Relaxed structures: Sc6RuTe2

In Sc6RuTe2, one Sc atom in 18 (11-fold site) was replaced by Y, Mo or Hf. All runs used one cell of 27 atoms, in which the atoms and the lattice relaxed.

Sc6RuTe2 (P31m), relaxed in HISS (doubtful: the cell's symmetry or starting geometry may have kept it from a lower structure):
{"group": "P31m", "cell": {"a": 7.738, "c": 3.838}, "sites": [["Ru", "1a", 0, 0, 0.9999], ["Sc", "3c", 0, 0.2361, 0.5], ["Sc", "3c", 0, 0.6166, 0], ["Te", "2b", "1/3", "2/3", 0.5001]]}

Y substituting for Sc (11-fold site) in Sc6RuTe2 (P31m), 1 in 18, relaxed in r2SCAN:
27
Lattice="-7.7148 0.0775 -3.8737 3.7903 6.72 -3.8737 3.9238 -6.7963 -3.8723" pbc="T T T"
Sc -0.843 -1.6 -9.73
Sc 1.808 -0.07 -9.73
Sc -0.93 1.612 -9.604
Sc -2.351 -4.123 -7.76
Sc 1.528 -2.647 -7.777
Sc 4.747 -0.025 -7.76
Sc -2.973 -0.007 -7.732
Ru -0.067 0.115 -7.741
Sc 1.492 2.571 -7.732
Sc -2.375 4.113 -7.738
Te 0.02 -4.531 -5.855
Te 3.914 -2.283 -5.855
Te -3.798 -2.222 -5.765
Sc -0.856 -1.596 -5.834
Sc 1.81 -0.057 -5.834
Sc -0.936 1.621 -5.799
Te 3.823 2.178 -5.765
Te -3.876 2.278 -5.808
Te -0.035 4.496 -5.808
Ru 3.785 -6.556 -3.87
Y 1.565 -2.71 -3.855
Sc -2.959 0 -3.872
Ru -0.073 0.127 -3.884
Sc 1.479 2.563 -3.872
Sc -0.937 1.622 -2.026
Sc -0.856 -1.594 -1.866
Sc 1.809 -0.055 -1.866

Y substituting for Sc (11-fold site) in Sc6RuTe2 (P31m), 1 in 18, relaxed in PBEsol:
27
Lattice="-7.6736 0.0161 -3.7969 3.8229 6.6536 -3.7969 3.8508 -6.6697 -3.797" pbc="T T T"
Sc -0.886 -1.591 -9.537
Sc 1.821 -0.028 -9.537
Sc -0.919 1.592 -9.398
Sc -2.373 -4.063 -7.605
Sc 1.496 -2.591 -7.616
Sc -2.986 -0.021 -7.577
Ru 0.009 -0.015 -7.594
Sc 4.705 0.024 -7.605
Sc 1.511 2.576 -7.577
Sc -2.329 4.034 -7.594
Te -0.025 -4.462 -5.737
Te 3.877 -2.21 -5.737
Sc -0.902 -1.585 -5.703
Sc 1.824 -0.012 -5.703
Sc -0.925 1.602 -5.707
Te -3.848 2.218 -5.698
Te 0.003 4.442 -5.698
Te -3.796 -2.214 -5.649
Te 3.816 2.18 -5.649
Ru 3.765 -6.521 -3.793
Y 1.541 -2.668 -3.78
Sc -2.966 0.002 -3.802
Ru -0.033 0.058 -3.803
Sc 1.481 2.57 -3.802
Sc -0.93 1.611 -1.98
Sc -0.894 -1.581 -1.847
Sc 1.816 -0.016 -1.847

Y substituting for Sc (11-fold site) in Sc6RuTe2 (P31m), 1 in 18, relaxed in HSE06:
27
Lattice="-7.7018 0.1141 -3.8652 3.7521 6.7271 -3.8652 3.9491 -6.84 -3.8638" pbc="T T T"
Sc -0.828 -1.603 -9.714
Sc 1.802 -0.084 -9.714
Sc -0.931 1.613 -9.592
Sc 1.526 -2.643 -7.763
Sc -2.334 -4.142 -7.744
Sc -2.947 -0.004 -7.715
Sc 4.754 -0.05 -7.744
Ru -0.087 0.151 -7.722
Sc 1.477 2.55 -7.715
Sc -2.403 4.162 -7.719
Te 0.049 -4.543 -5.845
Te 3.91 -2.314 -5.845
Te -3.785 -2.222 -5.751
Sc -0.837 -1.598 -5.821
Sc 1.802 -0.074 -5.821
Sc -0.938 1.624 -5.781
Te 3.817 2.167 -5.751
Te -3.871 2.305 -5.794
Te -0.061 4.505 -5.794
Ru 3.792 -6.569 -3.867
Sc -2.935 -0.001 -3.861
Ru -0.092 0.16 -3.873
Sc 1.469 2.541 -3.861
Y 1.566 -2.712 -3.846
Sc -0.94 1.628 -2.017
Sc -0.84 -1.601 -1.857
Sc 1.807 -0.073 -1.857

Mo substituting for Sc (11-fold site) in Sc6RuTe2 (P31m), 1 in 18, relaxed in r2SCAN:
27
Lattice="-7.6771 0.0071 -3.813 3.8324 6.6521 -3.813 3.8439 -6.6579 -3.8115" pbc="T T T"
Sc -0.924 1.601 -9.615
Sc -0.912 -1.547 -9.532
Sc 1.796 0.016 -9.532
Sc -2.36 4.088 -7.754
Sc -2.959 0 -7.663
Sc 1.479 2.562 -7.663
Ru -3.765 6.522 -7.692
Sc -2.259 -4.061 -7.57
Ru 0.072 -0.124 -7.572
Sc 4.646 -0.075 -7.57
Sc 1.504 -2.606 -7.545
Sc -0.93 1.61 -5.883
Te -3.857 2.25 -5.759
Te -0.02 4.465 -5.759
Te 0.023 -4.435 -5.651
Te -3.816 -2.223 -5.743
Te 3.829 -2.237 -5.651
Te 3.833 2.193 -5.743
Sc 2.903 -5.029 -5.479
Sc -0.844 -1.598 -5.537
Sc 1.805 -0.068 -5.537
Sc -3.004 0.081 -3.823
Ru -0.203 0.352 -3.796
Sc 1.432 2.642 -3.823
Mo 1.539 -2.666 -3.733
Sc -0.852 -1.623 -2.112
Sc 1.832 -0.073 -2.112

Mo substituting for Sc (11-fold site) in Sc6RuTe2 (P31m), 1 in 18, relaxed in PBEsol:
27
Lattice="-7.6031 0.0336 -3.7324 3.7724 6.6013 -3.7324 3.8308 -6.6351 -3.7325" pbc="T T T"
Sc -0.917 1.589 -9.401
Sc -0.903 -1.572 -9.322
Sc 1.813 -0.004 -9.322
Sc -2.349 4.068 -7.57
Sc -2.947 0.007 -7.483
Sc 1.467 2.556 -7.483
Ru -3.774 6.537 -7.504
Sc -2.225 -4.022 -7.427
Sc 1.502 -2.601 -7.392
Ru 0.036 -0.062 -7.44
Sc 4.596 -0.084 -7.427
Sc -0.931 1.613 -5.736
Te -3.785 -2.207 -5.627
Te -3.818 2.246 -5.635
Te 3.804 2.175 -5.627
Te -0.036 4.43 -5.635
Te 0.048 -4.402 -5.534
Te 3.788 -2.243 -5.534
Sc 2.893 -5.011 -5.392
Sc -0.841 -1.601 -5.449
Sc 1.807 -0.072 -5.449
Mo 1.524 -2.64 -3.681
Sc -2.984 0.078 -3.743
Ru -0.169 0.293 -3.717
Sc 1.424 2.623 -3.743
Sc -0.848 -1.621 -2.044
Sc 1.828 -0.076 -2.044

Mo substituting for Sc (11-fold site) in Sc6RuTe2 (P31m), 1 in 18, relaxed in HSE06:
27
Lattice="-7.6794 -0.0084 -3.8134 3.8469 6.6464 -3.8134 3.8307 -6.6349 -3.8097" pbc="T T T"
Sc -0.93 1.611 -9.635
Sc -0.912 -1.512 -9.535
Sc 1.766 0.034 -9.535
Sc -2.352 4.073 -7.772
Sc -2.935 0.015 -7.701
Sc 1.455 2.549 -7.701
Ru -3.716 6.436 -7.735
Sc -2.267 -4.065 -7.544
Sc 1.498 -2.595 -7.532
Ru 0.108 -0.187 -7.529
Sc 4.654 -0.07 -7.544
Sc -0.932 1.614 -5.892
Te -3.83 -2.213 -5.754
Te -3.861 2.246 -5.764
Te 3.832 2.211 -5.754
Te -0.015 4.467 -5.764
Te 0.013 -4.413 -5.623
Te 3.815 -2.218 -5.623
Sc 2.89 -5.006 -5.454
Sc -0.853 -1.582 -5.524
Sc 1.797 -0.052 -5.524
Sc -2.99 0.092 -3.812
Ru -0.218 0.377 -3.797
Sc 1.416 2.635 -3.812
Mo 1.569 -2.717 -3.728
Sc -0.861 -1.62 -2.121
Sc 1.833 -0.064 -2.121

Hf substituting for Sc (11-fold site) in Sc6RuTe2 (P31m), 1 in 18, relaxed in r2SCAN:
27
Lattice="-7.7678 -0.0524 -3.8208 3.9292 6.7009 -3.8208 3.8383 -6.6481 -3.8204" pbc="T T T"
Sc -0.914 1.583 -9.595
Sc -0.97 -1.569 -9.548
Sc 1.844 0.056 -9.548
Sc -2.381 -4.076 -7.65
Ru 0.036 -0.062 -7.65
Sc 4.72 0.024 -7.65
Sc -2.362 4.09 -7.681
Sc 1.477 -2.558 -7.603
Sc -3.029 -0.013 -7.641
Sc 1.526 2.616 -7.641
Ru -3.772 6.533 -7.634
Te -0.03 -4.443 -5.722
Te -3.905 -2.242 -5.741
Te 3.863 -2.195 -5.722
Sc -0.983 -1.576 -5.74
Sc 1.856 0.063 -5.74
Sc -0.902 1.563 -5.722
Te -3.857 2.216 -5.73
Te 3.894 2.261 -5.741
Te 0.009 4.448 -5.73
Hf 1.457 -2.524 -3.82
Ru 0.132 -0.228 -3.82
Sc -3.047 -0.017 -3.811
Sc 1.538 2.63 -3.811
Sc -0.992 -1.576 -1.906
Sc 1.861 0.071 -1.906
Sc -0.911 1.577 -1.876

Hf substituting for Sc (11-fold site) in Sc6RuTe2 (P31m), 1 in 18, relaxed in PBEsol:
27
Lattice="-7.6761 -0.0188 -3.749 3.8543 6.6383 -3.749 3.8217 -6.6194 -3.7489" pbc="T T T"
Sc -0.94 -1.585 -9.363
Sc 1.843 0.022 -9.363
Sc -0.919 1.592 -9.415
Sc -2.335 -4.038 -7.501
Sc 1.482 -2.567 -7.466
Sc -3 -0.002 -7.501
Ru -0.002 0.004 -7.506
Sc 4.664 0.004 -7.501
Sc 1.501 2.597 -7.501
Sc -2.343 4.059 -7.529
Ru -3.791 6.566 -7.489
Te -0.002 -4.418 -5.617
Te -3.851 -2.215 -5.633
Te 3.827 -2.207 -5.617
Sc -0.949 -1.592 -5.641
Sc 1.853 0.026 -5.641
Sc -0.908 1.573 -5.602
Te -3.818 2.212 -5.621
Te 3.844 2.228 -5.633
Te -0.007 4.412 -5.621
Hf 1.458 -2.526 -3.75
Ru 0.084 -0.145 -3.748
Sc -3.011 -0.01 -3.743
Sc 1.514 2.603 -3.743
Sc -0.959 -1.589 -1.867
Sc 1.855 0.036 -1.867
Sc -0.913 1.581 -1.853

Hf substituting for Sc (11-fold site) in Sc6RuTe2 (P31m), 1 in 18, relaxed in HSE06:
27
Lattice="-7.7901 -0.0691 -3.817 3.9549 6.7119 -3.817 3.8349 -6.6422 -3.8164" pbc="T T T"
Sc -0.906 1.57 -9.571
Sc -0.984 -1.543 -9.537
Sc 1.828 0.08 -9.537
Sc -2.366 4.098 -7.683
Sc -2.409 -4.085 -7.638
Sc 1.471 -2.548 -7.589
Ru 0.086 -0.148 -7.632
Sc -3.033 -0.01 -7.634
Sc 4.743 0.044 -7.638
Sc 1.525 2.622 -7.634
Ru -3.729 6.459 -7.632
Sc -0.902 1.562 -5.751
Te -0.046 -4.443 -5.711
Te -3.918 -2.242 -5.736
Te 3.871 -2.181 -5.711
Sc -0.998 -1.558 -5.722
Sc 1.848 0.085 -5.722
Te -3.876 2.218 -5.728
Te 3.9 2.272 -5.736
Te 0.017 4.465 -5.728
Hf 1.462 -2.533 -3.816
Ru 0.159 -0.275 -3.818
Sc -3.037 0.002 -3.812
Sc 1.517 2.632 -3.812
Sc -1.002 -1.556 -1.916
Sc 1.848 0.09 -1.916
Sc -0.907 1.571 -1.855

Hf substituting for Sc (11-fold site) in Sc6RuTe2 (P31m), 1 in 18, relaxed in HISS:
27
Lattice="-7.7808 -0.0623 -3.8279 3.9443 6.7072 -3.8279 3.8358 -6.6438 -3.8266" pbc="T T T"
Sc -0.983 -1.527 -9.568
Sc 1.814 0.088 -9.568
Sc -0.906 1.569 -9.593
Sc -2.414 -4.077 -7.652
Ru 0.118 -0.204 -7.657
Sc -3.028 0.001 -7.66
Sc 4.738 0.052 -7.652
Sc 1.513 2.623 -7.66
Sc -2.362 4.091 -7.711
Ru -3.708 6.423 -7.655
Sc 1.477 -2.557 -7.608
Te -3.909 -2.228 -5.753
Sc -0.902 1.563 -5.779
Te 3.884 2.271 -5.753
Te -0.047 -4.435 -5.723
Te 3.865 -2.177 -5.723
Sc -0.989 -1.539 -5.74
Sc 1.827 0.087 -5.74
Te -3.88 2.224 -5.748
Te 0.014 4.472 -5.748
Hf 1.463 -2.535 -3.821
Ru 0.172 -0.298 -3.821
Sc -3.02 0.025 -3.825
Sc 1.488 2.627 -3.825
Sc -0.996 -1.543 -1.916
Sc 1.834 0.091 -1.916
Sc -0.908 1.573 -1.857
